Relaxed structures from a DFT study of the coincidence interface of NiAl(110) with O-terminated α-quartz SiO2(0001)

They can include metastable forms and reference structures, such as a clean host or a free molecule. Learned potentials proposed many of the starting structures, and made any amorphous part.

A slab (Al62Ni62O96Si40), relaxed in r2SCAN with the first 24 atoms held:
260
Lattice="8.5906 0 0 0 20.2483 0 0 0 29.8395" pbc="T T F"
Si 1.661 1.992 22.673
Si 5.957 4.523 22.673
Si 1.661 7.054 22.673
Si 5.957 9.585 22.673
Si 1.661 12.116 22.673
Si 5.957 14.647 22.673
Si 1.661 17.178 22.673
Si 5.957 19.709 22.673
O 1.901 0.489 23.312
O 6.196 3.02 23.312
O 1.901 5.551 23.312
O 6.196 8.082 23.312
O 1.901 10.613 23.312
O 6.196 13.144 23.312
O 1.901 15.675 23.312
O 6.196 18.206 23.312
O 5.451 0.489 23.84
O 1.155 3.02 23.84
O 5.451 5.551 23.84
O 1.155 8.082 23.84
O 5.451 10.613 23.84
O 1.155 13.144 23.84
O 5.451 15.675 23.84
O 1.155 18.206 23.84
Al 0.314 5.568 6.342
Al 6.047 5.564 6.347
Al 0.315 17.706 6.308
Al 3.18 17.714 6.304
Al 6.039 17.708 6.348
Al 0.306 1.527 6.399
Al 3.162 1.531 6.416
Al 6.052 1.522 6.401
Al 3.174 5.562 6.359
Al 0.339 9.642 6.398
Al 3.175 9.646 6.412
Al 6.041 9.643 6.389
Ni 1.745 7.601 6.521
Ni 4.608 7.605 6.524
Ni 7.489 7.607 6.504
Al 0.317 13.648 6.455
Al 3.184 13.644 6.452
Al 6.057 13.654 6.458
Ni 1.755 15.678 6.54
Ni 4.609 19.749 6.543
Ni 7.48 19.732 6.536
Ni 1.727 19.75 6.533
Ni 1.716 3.545 6.602
Ni 4.625 3.538 6.606
Ni 7.477 3.542 6.603
Ni 4.611 15.682 6.571
Ni 7.477 15.679 6.566
Ni 1.736 11.644 6.697
Ni 4.623 11.649 6.675
Ni 7.497 11.645 6.673
Ni 4.611 5.557 8.442
Ni 7.5 5.581 8.446
Al 0.31 7.607 8.448
Al 3.191 7.6 8.431
Al 6.044 7.591 8.418
Ni 1.746 17.732 8.357
Ni 4.584 17.713 8.429
Ni 7.497 17.697 8.421
Al 3.154 19.767 8.442
Ni 4.626 1.53 8.537
Al 3.144 3.542 8.489
Al 6.069 3.533 8.523
Al 0.308 3.554 8.548
Ni 1.72 5.586 8.464
Ni 4.615 9.62 8.515
Ni 7.494 9.61 8.471
Al 0.358 15.666 8.468
Al 3.151 15.675 8.468
Al 6.047 15.681 8.491
Al 6.046 19.74 8.45
Al 0.311 19.752 8.472
Ni 1.698 1.524 8.574
Ni 7.478 1.51 8.568
Ni 1.745 9.63 8.568
Al 0.301 11.65 8.632
Al 3.195 11.647 8.585
Al 6.066 11.666 8.578
Ni 1.763 13.65 8.606
Ni 4.622 13.674 8.607
Ni 7.477 13.674 8.636
Al 3.177 5.578 10.406
Al 6.057 5.561 10.387
Ni 1.801 7.633 10.395
Ni 7.411 7.587 10.442
Al 6.074 9.615 10.429
Ni 7.607 15.7 10.447
Al 0.373 17.716 10.36
Al 3.115 17.738 10.368
Al 6.033 17.7 10.376
Ni 4.557 19.732 10.408
Al 3.159 1.524 10.488
Ni 4.563 3.536 10.474
Al 0.314 5.638 10.511
Ni 4.627 7.585 10.462
Al 0.261 9.611 10.535
Al 3.23 9.615 10.543
Ni 4.493 15.712 10.453
Ni 7.48 19.722 10.477
Al 0.267 1.524 10.617
Al 6.07 1.466 10.582
Ni 1.721 3.574 10.62
Ni 7.528 3.562 10.629
Ni 1.811 11.646 10.649
Ni 4.655 11.626 10.606
Al 0.371 13.644 10.606
Al 3.224 13.64 10.622
Ni 1.792 15.638 10.643
Ni 1.74 19.773 10.569
Ni 7.368 11.701 10.748
Al 5.971 13.756 10.681
Ni 4.561 17.696 12.175
Ni 7.49 17.783 12.163
Ni 1.862 5.617 12.298
Ni 7.372 5.61 12.314
Ni 4.641 5.68 12.277
Ni 0.406 7.627 12.345
Ni 6.086 15.793 12.261
Ni 1.725 17.718 12.322
Ni 1.809 1.532 12.405
Ni 4.553 1.54 12.375
Ni 7.335 9.446 12.38
Ni 4.818 9.526 12.363
Ni 1.697 9.699 12.356
Ni 7.507 13.775 12.372
Al 5.956 3.622 12.472
Ni 1.83 13.559 12.544
Ni 5.922 19.674 12.502
Ni 7.41 1.65 12.604
Al 3.129 7.663 12.64
Al 3.196 3.579 12.747
Al 3.325 11.543 12.717
Al 0.27 11.654 12.701
Al 3.314 15.743 12.741
Al 0.274 15.818 12.693
Al 0.182 19.787 12.659
Al 0.328 3.622 12.85
Al 3.319 19.694 12.841
Al 6.074 11.597 13.05
Al 6.114 7.523 13.351
O 4.587 12.285 14.01
O 3.178 14.462 14.009
O 7.627 11.479 14.134
Al 6.069 17.51 14.053
O 7.498 6.579 14.161
O 0.45 4.469 14.433
O 0.205 15.253 14.371
Al 5.56 0.741 14.496
Al 4.567 5.397 14.527
O 2.893 8.214 14.488
Al 1.069 8.289 14.487
O 3.276 4.049 14.585
Al 1.402 18.282 14.554
O 0.411 19.783 14.582
O 7.214 1.374 14.691
O 2.981 19.197 14.774
O 5.112 7.064 15.04
Si 3.993 13.482 15.062
O 4.727 17.234 15.132
O 7.413 17.405 15.143
Si 8.349 5.672 15.224
O 4.638 1.886 15.381
O 0.569 9.652 15.362
Si 8.368 0.685 15.582
Si 8.208 10.904 15.6
Si 8.283 16.146 15.596
Si 3.986 8.061 15.703
Si 3.927 3.19 15.833
O 0.829 6.872 15.807
O 5.179 14.297 15.817
Si 4.079 18.516 15.79
O 1.107 17.13 16.014
O 5.264 19.687 15.993
O 0.859 1.765 16.067
O 5.032 4.467 16.09
O 3.017 12.729 16.119
O 4.589 9.437 16.22
O 0.46 12.134 16.191
O 7.5 5.148 16.488
O 6.947 10.457 16.456
O 7.559 15.238 16.701
O 3.228 7.196 16.82
O 7.683 20.197 16.844
O 2.968 2.953 17.064
Si 1.791 12.268 17.128
O 3.279 18.114 17.115
Si 6.075 14.677 17.169
Si 6.192 4.687 17.322
Si 1.694 7.014 17.314
Si 5.776 9.776 17.318
Si 6.224 19.808 17.416
Si 1.647 2.089 17.469
Si 1.895 17.376 17.519
O 2.028 10.832 17.838
O 6.279 3.239 17.973
O 1.585 5.575 17.951
O 6.215 8.37 17.967
O 6.24 13.3 17.963
O 6.161 18.351 18.017
O 1.982 0.661 18.105
O 1.201 8.316 18.086
O 5.41 15.847 18.065
O 2.024 15.919 18.094
O 5.638 5.842 18.246
O 1.485 13.409 18.2
O 5.586 0.738 18.27
O 1.038 18.43 18.341
O 0.844 3.086 18.428
O 5.268 10.857 18.36
Si 1.483 9.727 18.935
Si 5.692 17.142 19.036
Si 5.767 2.139 19.099
Si 5.775 7.246 19.082
Si 5.697 12.248 19.097
Si 1.514 14.736 19.119
Si 1.236 4.5 19.153
Si 1.408 19.801 19.171
O 0.084 10.194 19.573
O 0.008 0.058 19.745
O 4.344 2.585 19.664
O 4.342 7.609 19.679
O 4.32 12.782 19.703
O 0.065 15.11 19.679
O 4.326 17.597 19.738
O 8.47 5.047 19.778
O 2.609 9.477 20.033
O 2.52 4.38 20.096
O 6.889 12.012 20.126
O 6.894 16.935 20.055
O 6.888 1.978 20.206
O 6.916 7.092 20.177
O 2.593 19.52 20.187
O 2.581 14.626 20.283
Si 8.015 11.062 20.828
Si 7.983 1.015 20.929
Si 3.682 3.505 20.865
Si 7.956 6.093 20.93
Si 3.691 8.569 20.855
Si 3.7 13.655 20.936
Si 8.025 16.075 20.857
Si 3.736 18.602 20.902
O 0.574 1.954 21.44
O 4.854 4.448 21.424
O 0.593 6.981 21.419
O 4.847 9.508 21.44
O 0.588 11.996 21.418
O 4.875 14.606 21.449
O 0.587 17.057 21.404
O 4.907 19.576 21.398
O 3.019 2.543 21.944
O 3 7.633 21.938
O 7.311 10.101 21.892
O 7.314 0.059 22.002
O 7.289 5.172 22.03
O 3.038 12.672 21.996
O 7.336 15.177 21.975
O 3.052 17.707 22.019

A slab (Al63Ni63O96Si40), relaxed in r2SCAN with the first 24 atoms held:
262
Lattice="8.5906 0 0 0 20.2483 0 0 0 29.8395" pbc="T T F"
Si 1.661 1.992 22.673
Si 5.957 4.523 22.673
Si 1.661 7.054 22.673
Si 5.957 9.585 22.673
Si 1.661 12.116 22.673
Si 5.957 14.647 22.673
Si 1.661 17.178 22.673
Si 5.957 19.709 22.673
O 1.901 0.489 23.312
O 6.196 3.02 23.312
O 1.901 5.551 23.312
O 6.196 8.082 23.312
O 1.901 10.613 23.312
O 6.196 13.144 23.312
O 1.901 15.675 23.312
O 6.196 18.206 23.312
O 5.451 0.489 23.84
O 1.155 3.02 23.84
O 5.451 5.551 23.84
O 1.155 8.082 23.84
O 5.451 10.613 23.84
O 1.155 13.144 23.84
O 5.451 15.675 23.84
O 1.155 18.206 23.84
Al 1.79 17.155 6.147
Al 7.509 17.162 6.145
Al 1.78 1 6.235
Al 4.642 0.992 6.244
Al 7.535 0.99 6.197
Al 4.653 5.029 6.242
Al 7.516 5.05 6.236
Al 4.667 17.171 6.159
Al 1.775 5.044 6.293
Al 1.786 13.081 6.297
Al 4.659 13.085 6.292
Al 7.509 13.074 6.315
Ni 0.36 19.193 6.317
Ni 3.216 19.205 6.343
Ni 6.092 19.203 6.345
Ni 6.116 3.004 6.43
Al 1.798 9.076 6.401
Al 4.64 9.083 6.393
Al 7.504 9.09 6.416
Ni 0.34 15.124 6.374
Ni 3.244 15.135 6.356
Ni 6.082 15.131 6.378
Ni 0.336 3.02 6.465
Ni 3.202 3.008 6.454
Ni 3.23 7.045 6.522
Ni 0.347 7.07 6.538
Ni 6.067 7.073 6.511
Ni 0.373 11.079 6.627
Ni 3.223 11.087 6.616
Ni 6.054 11.083 6.62
Ni 0.346 17.159 8.242
Ni 3.233 17.182 8.239
Al 1.77 19.214 8.232
Al 7.554 19.202 8.236
Ni 6.145 0.947 8.316
Al 4.694 2.97 8.334
Ni 6.086 5.039 8.286
Al 1.786 15.134 8.253
Al 7.513 15.138 8.293
Al 4.665 15.156 8.294
Ni 6.098 17.189 8.283
Al 4.64 19.211 8.26
Ni 0.348 0.993 8.41
Ni 3.167 0.982 8.401
Al 1.771 3.002 8.377
Al 7.479 2.992 8.391
Ni 0.308 5.027 8.383
Ni 3.248 4.997 8.353
Al 1.795 7.042 8.435
Al 7.482 7.07 8.441
Ni 0.353 13.109 8.426
Ni 3.245 13.142 8.398
Ni 6.062 13.139 8.445
Al 4.655 7.051 8.457
Al 1.822 11.083 8.542
Al 7.477 11.095 8.513
Ni 0.372 9.081 8.551
Ni 3.232 9.058 8.566
Ni 6.037 9.072 8.568
Al 4.649 11.11 8.565
Al 4.732 0.928 10.245
Ni 3.177 15.174 10.24
Al 1.792 17.192 10.173
Ni 6.158 19.176 10.198
Ni 3.34 2.96 10.302
Al 1.798 4.976 10.316
Al 4.711 4.978 10.291
Ni 0.368 15.159 10.301
Ni 6.141 15.21 10.31
Al 4.628 17.162 10.256
Al 7.575 17.19 10.278
Ni 0.372 19.217 10.28
Ni 3.106 19.251 10.263
Al 7.527 0.958 10.45
Ni 0.242 3.021 10.377
Al 7.426 5.012 10.359
Ni 0.307 7.007 10.389
Al 1.829 13.13 10.37
Al 7.5 13.154 10.418
Al 1.669 1.044 10.499
Ni 3.238 6.997 10.458
Al 7.491 9.069 10.5
Ni 0.308 11.098 10.492
Al 4.633 13.224 10.487
Ni 6.091 2.901 10.628
Ni 6.066 7.053 10.586
Al 1.834 9.002 10.587
Al 4.615 9.068 10.613
Ni 3.304 11.119 10.649
Ni 6.05 11.149 10.675
Ni 3.334 0.978 12.085
Ni 0.359 4.951 12.121
Ni 3.259 5.014 12.122
Ni 0.518 17.318 12.117
Ni 3.101 17.269 12.117
Ni 6.118 17.257 12.098
Al 4.596 19.145 12.104
Ni 1.872 3 12.191
Ni 4.627 15.306 12.238
Ni 5.964 0.762 12.341
Ni 5.982 4.935 12.311
Ni 0.415 13.264 12.252
Ni 6.12 13.306 12.296
Ni 0.318 9.073 12.362
Ni 6.138 9.083 12.41
Al 1.717 11.171 12.44
Ni 3.142 13.212 12.371
Al 1.839 15.281 12.354
Ni 1.698 6.956 12.474
Al 7.776 19.326 12.506
Ni 3.208 9.231 12.615
Al 7.555 15.314 12.604
Al 4.542 2.974 12.691
Al 7.621 3.009 12.681
Al 4.492 7.058 12.656
Al 7.555 11.201 12.723
Al 7.675 6.948 12.785
Al 4.708 11.226 12.925
Al 1.924 19.347 13.072
Ni 5.967 18.858 13.901
O 0.391 20.038 13.895
Al 1.839 4.716 13.994
O 7.624 1.997 14.133
Al 4.356 0.578 14.278
O 7.628 11.54 14.448
O 2.947 13.572 14.401
Al 5.376 15.886 14.366
O 7.216 15.866 14.431
Al 5.756 5.557 14.523
Al 1.374 8.302 14.473
Al 1.186 13.259 14.505
O 4.54 2.356 14.628
O 4.763 7.05 14.589
O 4.921 11.955 14.559
O 3.018 19.474 14.607
O 7.35 6.456 14.709
O 3.037 8.931 14.66
Si 8.407 0.902 15.027
O 0.548 4.537 15.143
O 3.212 4.624 15.068
O 4.965 17.481 15.084
O 0.487 9.486 15.316
O 0.814 14.731 15.28
Si 4.142 13.088 15.372
Si 4.172 8.24 15.577
Si 4.055 3.471 15.736
Si 8.464 5.827 15.745
Si 8.363 10.836 15.675
Si 8.293 15.759 15.699
Si 3.882 18.541 15.663
O 5.068 14.506 15.774
O 1.016 1.614 15.872
O 5.458 4.439 16.044
O 1.034 7.017 15.963
O 5.293 9.29 16.03
O 0.983 12.036 15.954
O 4.848 19.884 16.044
O 7.405 0.089 16.073
O 0.408 17.153 16.139
O 3.426 12.611 16.744
O 2.94 17.843 16.704
O 3.43 7.552 16.838
O 3.311 2.629 16.869
O 7.396 15.183 16.896
O 7.426 10.584 16.95
O 7.654 5.453 17.076
Si 6.193 19.941 17.109
Si 1.811 2.031 17.26
Si 1.974 12.202 17.346
Si 5.913 14.742 17.301
Si 1.522 17.33 17.338
Si 1.974 7.136 17.402
Si 6.104 9.743 17.391
Si 6.266 4.775 17.535
O 6.221 18.473 17.768
O 2.017 0.655 18.042
O 1.923 5.659 17.975
O 1.961 10.748 17.977
O 5.941 13.308 17.964
O 1.814 15.908 18.001
O 5.823 0.847 18.129
O 1.088 3.185 18.118
O 6.391 8.351 18.139
O 5.273 15.996 18.063
O 6.359 3.345 18.178
O 1.327 13.351 18.23
O 5.408 5.88 18.274
O 1.301 8.258 18.3
O 5.266 10.77 18.292
O 1.026 18.474 18.322
Si 5.726 17.346 18.916
Si 1.404 4.511 19.043
Si 5.825 2.13 19.141
Si 1.451 9.675 19.113
Si 5.6 12.152 19.095
Si 1.446 14.744 19.089
Si 1.406 19.836 19.127
Si 5.753 7.236 19.151
O 4.384 17.862 19.614
O -0.001 0.119 19.67
O 4.361 2.46 19.679
O 0.038 5.002 19.718
O 4.329 7.697 19.706
O 0.031 10.126 19.678
O 0.033 15.094 19.74
O 4.231 12.607 19.769
O 6.938 17.041 19.909
O 2.598 4.293 20.067
O 6.867 11.999 20.057
O 2.63 14.619 20.143
O 6.882 6.897 20.211
O 2.572 9.551 20.228
O 2.543 19.606 20.211
O 6.868 1.948 20.307
Si 7.991 16.153 20.827
Si 8.001 0.978 20.938
Si 3.728 3.426 20.865
Si 8.024 5.973 20.908
Si 3.689 8.6 20.924
Si 7.984 11.094 20.851
Si 3.682 13.644 20.912
Si 3.707 18.684 20.879
O 0.591 1.927 21.435
O 4.886 4.401 21.4
O 0.603 6.94 21.41
O 4.861 9.542 21.45
O 0.571 12.028 21.415
O 4.887 14.558 21.418
O 0.563 17.095 21.409
O 4.867 19.637 21.437
O 7.3 10.159 21.941
O 7.265 15.288 21.943
O 3.034 17.688 21.925
O 3.04 2.52 21.972
O 7.345 5.045 22.001
O 3.028 7.615 21.979
O 3.004 12.736 22.018
O 7.344 20.233 21.987

A slab (Al63Ni63O96Si40), relaxed in r2SCAN with the first 24 atoms held:
262
Lattice="8.5906 0 0 0 20.2483 0 0 0 29.8395" pbc="T T F"
Si 1.661 1.992 22.673
Si 5.957 4.523 22.673
Si 1.661 7.054 22.673
Si 5.957 9.585 22.673
Si 1.661 12.116 22.673
Si 5.957 14.647 22.673
Si 1.661 17.178 22.673
Si 5.957 19.709 22.673
O 1.901 0.489 23.312
O 6.196 3.02 23.312
O 1.901 5.551 23.312
O 6.196 8.082 23.312
O 1.901 10.613 23.312
O 6.196 13.144 23.312
O 1.901 15.675 23.312
O 6.196 18.206 23.312
O 5.451 0.489 23.84
O 1.155 3.02 23.84
O 5.451 5.551 23.84
O 1.155 8.082 23.84
O 5.451 10.613 23.84
O 1.155 13.144 23.84
O 5.451 15.675 23.84
O 1.155 18.206 23.84
Al 1.606 0.967 6.041
Al 7.318 0.96 6.024
Al 4.491 0.965 6.052
Al 1.592 17.108 6.145
Ni 0.158 3.003 6.249
Al 1.6 5.06 6.248
Al 4.487 5.053 6.24
Al 7.366 5.064 6.216
Al 4.479 17.096 6.164
Al 7.32 17.097 6.161
Ni 0.143 19.168 6.189
Ni 3.044 19.162 6.204
Ni 5.916 19.152 6.228
Ni 3.044 3.005 6.275
Ni 5.941 3.01 6.266
Al 4.48 9.07 6.34
Al 1.599 13.08 6.35
Al 7.342 13.082 6.349
Al 1.631 9.065 6.373
Al 7.326 9.075 6.362
Al 4.462 13.095 6.351
Ni 3.062 7.043 6.526
Ni 0.176 7.066 6.538
Ni 5.92 7.054 6.525
Ni 0.159 15.102 6.507
Ni 3.024 15.109 6.483
Ni 5.911 15.097 6.509
Ni 0.19 11.067 6.588
Ni 3.045 11.078 6.592
Ni 5.888 11.093 6.565
Ni 0.141 0.959 8.128
Ni 3.043 0.961 8.123
Al 1.577 3.002 8.147
Al 1.581 19.19 8.078
Al 4.469 19.171 8.112
Al 7.342 19.17 8.144
Ni 5.941 0.943 8.184
Al 4.516 2.982 8.163
Al 7.35 2.984 8.202
Ni 3.022 17.168 8.241
Ni 5.966 4.987 8.317
Ni 5.907 17.144 8.319
Ni 0.158 17.169 8.258
Ni 3.031 5 8.36
Al 1.634 7.028 8.436
Al 1.584 15.122 8.412
Al 4.444 15.127 8.403
Al 7.354 15.126 8.449
Ni 0.18 5.028 8.458
Al 4.513 7.024 8.45
Al 7.317 7.032 8.466
Ni 3.093 9.05 8.5
Ni 0.173 9.054 8.464
Ni 5.885 9.074 8.463
Al 1.623 11.066 8.513
Al 4.48 11.103 8.509
Al 7.314 11.087 8.481
Ni 0.166 13.085 8.491
Ni 3.032 13.114 8.474
Ni 5.9 13.121 8.494
Ni 3.045 2.991 10.049
Ni 2.983 19.204 10.049
Al 4.474 0.946 10.101
Al 1.586 0.989 10.067
Ni 5.888 19.144 10.102
Ni 0.207 19.205 10.135
Al 7.345 0.92 10.235
Ni 0.16 2.954 10.193
Al 1.594 17.202 10.213
Ni 5.96 2.899 10.256
Al 4.578 4.952 10.258
Al 4.373 17.119 10.275
Al 7.393 17.181 10.33
Ni 0.171 7.039 10.406
Ni 3.117 6.995 10.425
Al 1.659 9.019 10.446
Al 7.317 9.035 10.433
Al 1.576 13.105 10.443
Ni 5.897 15.209 10.413
Al 1.535 4.995 10.543
Al 7.358 4.972 10.475
Al 4.476 9.037 10.534
Ni 0.114 11.062 10.501
Al 4.468 13.201 10.497
Al 7.337 13.157 10.489
Ni 2.933 15.142 10.454
Ni 3.118 11.121 10.568
Ni 5.889 11.129 10.573
Ni 0.229 15.18 10.616
Ni 5.91 6.975 10.733
Ni 0.352 0.913 12.039
Ni 2.966 0.91 11.955
Al 4.316 19.158 12.024
Ni 5.75 0.851 12.135
Ni 1.687 2.996 12.098
Ni 3.219 5.065 12.112
Ni 5.814 17.269 12.093
Al 4.255 2.92 12.16
Ni 2.834 17.224 12.197
Ni 0.398 17.347 12.217
Al 7.394 19.221 12.196
Ni 5.877 4.674 12.345
Ni 0.246 9.06 12.296
Ni 2.943 13.103 12.313
Ni 5.941 13.198 12.337
Ni 1.652 7.006 12.428
Ni 2.952 9.134 12.428
Ni 5.987 9.138 12.361
Ni 0.19 13.246 12.356
Ni 4.485 15.232 12.431
Al 7.691 2.943 12.464
Al 1.584 11.133 12.458
Al 7.548 6.898 12.589
Al 7.248 15.33 12.577
Al 7.345 11.104 12.698
Al 4.393 7.024 12.769
Al 4.509 11.109 12.844
Al 1.771 15.207 13.185
Al 1.658 19.368 13.329
Al 1.788 4.646 13.847
Ni 5.735 19.089 13.82
O 3.257 14.291 13.932
Al 4.1 0.708 14.032
O 0.318 0.153 14.074
O 4.735 12.195 14.3
O 7.349 2.294 14.445
Al 5.963 3.424 14.402
O 7.476 11.649 14.376
O 7.128 15.982 14.384
Al 5.328 16.136 14.421
O 7.362 6.949 14.539
O 4.77 7.446 14.516
Al 1.185 8.448 14.483
O 0.23 4.836 14.585
Al 6.521 8.581 14.554
O 0.868 14.947 14.677
O 2.916 19.66 14.728
O 4.484 2.306 14.834
O 2.704 9.144 15.078
Si 4.02 13.396 15.105
O 4.889 17.708 15.088
Si 8.213 1.089 15.221
O 2.826 4.44 15.236
O 8.278 9.312 15.158
Si 8.307 6.009 15.505
Si 8.324 15.691 15.506
Si 3.962 8.32 15.624
Si 8.156 10.923 15.623
O 5.055 14.648 15.71
Si 3.784 18.7 15.774
Si 3.792 3.399 15.893
O 0.957 7.058 15.935
O 5.344 9.249 15.997
O 0.909 11.713 15.968
O 7.227 0.171 16.145
O 0.755 1.86 16.08
O 5.31 4.163 16.098
O 0.29 17.052 16.187
O 3.177 12.848 16.356
O 4.669 19.884 16.43
O 7.548 14.8 16.611
O 2.794 17.812 16.618
O 7.517 5.419 16.762
O 3.431 7.432 16.852
O 7.267 10.716 16.953
O 3.167 2.541 17.059
Si 1.901 12.197 17.172
Si 6.035 14.691 17.172
Si 1.443 17.262 17.337
Si 6.09 19.988 17.26
Si 1.651 2.026 17.44
Si 6.205 4.756 17.442
Si 1.914 7.138 17.376
Si 6.054 9.794 17.471
O 5.856 13.289 17.88
O 1.826 15.837 17.946
O 5.587 16.028 17.932
O 6.337 18.546 17.919
O 1.824 0.57 18.05
O 1.82 5.68 17.988
O 2.194 10.852 18.006
O 6.372 8.383 18.144
O 1.271 13.319 18.126
O 5.425 5.909 18.2
O 1.328 8.375 18.186
O 5.848 0.934 18.266
O 1.017 3.18 18.348
O 6.467 3.439 18.268
O 5.145 10.774 18.323
O 0.952 18.361 18.376
Si 5.819 17.342 18.93
Si 1.417 14.678 19.026
Si 1.352 4.576 19.127
Si 5.72 7.233 19.137
Si 1.532 9.773 19.051
Si 5.57 12.184 19.074
Si 5.86 2.239 19.218
Si 1.332 19.731 19.168
O 0.089 10.223 19.582
O 4.413 17.75 19.594
O 4.376 2.601 19.689
O 8.564 5.103 19.726
O 4.291 7.699 19.667
O 0.011 15.077 19.682
O 8.544 0.036 19.761
O 4.237 12.646 19.785
O 6.87 12.005 19.985
O 6.954 17.032 19.998
O 2.567 4.415 20.141
O 2.577 14.573 20.114
O 6.815 6.94 20.24
O 2.555 9.537 20.238
O 2.566 19.524 20.152
O 6.874 2.002 20.403
Si 7.991 11.108 20.803
Si 8.015 16.104 20.833
Si 3.737 18.618 20.844
Si 3.702 3.508 20.893
Si 7.977 6.039 20.94
Si 3.677 8.587 20.918
Si 3.662 13.668 20.92
Si 7.994 0.984 20.98
O 0.617 1.919 21.421
O 4.871 4.47 21.424
O 0.569 6.991 21.433
O 0.558 12.034 21.42
O 4.857 14.593 21.433
O 0.585 17.051 21.405
O 4.896 19.584 21.403
O 4.851 9.516 21.454
O 7.276 10.151 21.861
O 7.293 15.222 21.94
O 3.044 17.67 21.923
O 3.034 2.553 21.97
O 7.341 5.073 22.022
O 3.029 7.585 21.963
O 3.002 12.741 22.023
O 7.353 0.016 22.057
